Relaxed point defects in Al2BeO4 (Pnma)

Each is one defect in a periodic cell, named by the atoms that it adds and removes. Nearby atoms may have rearranged, and its site needn't be the most stable one. Unless it was free, the lattice is the bulk crystal's, which may come from another functional.

One Al vacancy (Al31Be16O64, net moment 3 μB), relaxed in r2SCAN:
111
Lattice="0 -5.4726 -8.8447 0 5.4726 -8.8447 9.4029 16.4178 0" pbc="T T T"
O 8.48 15.007 -16.728
O 1.534 2.65 -16.552
O 4.069 6.842 -16.622
O 6.232 11.028 -16.616
Be 0.82 1.381 -15.776
Al 2.129 4.1 -15.512
Al 4.717 8.204 -15.482
Al 7.269 12.321 -15.459
Be 8.532 15.074 -15.192
O 7.864 13.769 -14.393
O 3.166 5.386 -14.344
O 5.327 9.58 -14.327
O 0.846 1.367 -14.2
Al 0.001 0.001 -13.256
Al 2.559 6.827 -13.281
Al 6.851 9.569 -13.246
Be 5.572 6.839 -12.965
Be 5.557 12.32 -12.977
O 8.557 15.047 -12.317
O 1.541 5.56 -12.152
O 4.076 6.842 -12.198
O 6.237 8.125 -12.192
O 6.241 11.029 -12.181
O 6.231 13.602 -12.2
O 1.539 0.086 -12.126
O 1.546 2.648 -12.142
O 8.774 12.313 -12.124
O 8.78 17.789 -12.114
O 3.856 4.106 -12.002
O 3.86 9.583 -11.999
Be 0.874 1.376 -11.341
Al 2.144 4.123 -11.089
Al 4.709 5.473 -11.054
Al 4.713 8.213 -11.056
Al 7.249 12.4 -11.082
Al 4.698 10.949 -11.045
Be 8.552 15.052 -10.751
O 0.629 4.047 -10.082
O 5.554 6.842 -10.113
O 7.707 10.805 -10.115
O 5.546 12.327 -10.119
O 0.627 -1.374 -9.99
O 7.868 13.757 -9.986
O 7.868 16.327 -9.98
O 3.169 2.821 -9.919
O 3.173 5.381 -9.921
O 3.185 8.308 -9.927
O 5.341 9.584 -9.904
O 0.852 1.381 -9.778
Be 3.832 4.101 -9.139
Be 3.837 9.584 -9.139
Al 2.555 1.367 -8.871
Al 2.547 6.853 -8.909
Al 9.39 13.593 -8.852
Al 0 0 -8.845
Al 0.013 2.825 -8.837
Al 6.855 9.565 -8.781
Al 6.847 15.05 -8.819
Be 5.566 6.833 -8.55
Be 5.571 12.317 -8.55
O 8.55 15.037 -7.912
O 4.062 6.834 -7.786
O 6.217 8.11 -7.762
O 6.23 11.037 -7.769
O 6.234 13.597 -7.77
O 1.535 0.091 -7.709
O 1.535 2.661 -7.704
O 8.776 17.792 -7.7
O 3.857 4.091 -7.57
O 1.696 5.613 -7.575
O 3.849 9.576 -7.577
O 8.774 12.371 -7.608
Be 0.851 1.366 -6.939
Al 2.154 4.018 -6.607
Al 4.705 5.469 -6.645
Al 4.69 8.204 -6.634
Al 4.694 10.945 -6.636
Al 7.259 12.295 -6.601
Be 8.529 15.041 -6.348
O 5.543 6.835 -5.69
O 5.547 12.311 -5.687
O 0.623 -1.371 -5.575
O 0.629 4.105 -5.565
O 7.864 16.332 -5.563
O 3.172 2.816 -5.489
O 3.162 5.388 -5.508
O 3.166 8.293 -5.498
O 5.327 9.576 -5.491
O 7.862 10.858 -5.537
O 7.856 13.769 -5.548
O 0.846 1.371 -5.372
Be 3.846 4.097 -4.712
Be 3.831 9.579 -4.724
Al 0 -2.736 -4.422
Al 0 2.736 -4.422
Al 2.552 6.849 -4.444
Al 6.844 9.59 -4.409
Al 9.401 16.417 -4.434
O 8.556 15.051 -3.489
O 4.076 6.838 -3.363
O 1.539 2.649 -3.296
O 6.237 11.032 -3.345
Be 0.871 1.344 -2.497
Al 2.134 4.097 -2.23
Al 4.686 8.214 -2.207
Al 7.274 12.318 -2.178
Be 8.583 15.037 -1.914
O 3.171 5.39 -1.073
O 5.334 9.575 -1.067
O 7.868 13.768 -1.137
O 0.923 1.411 -0.961
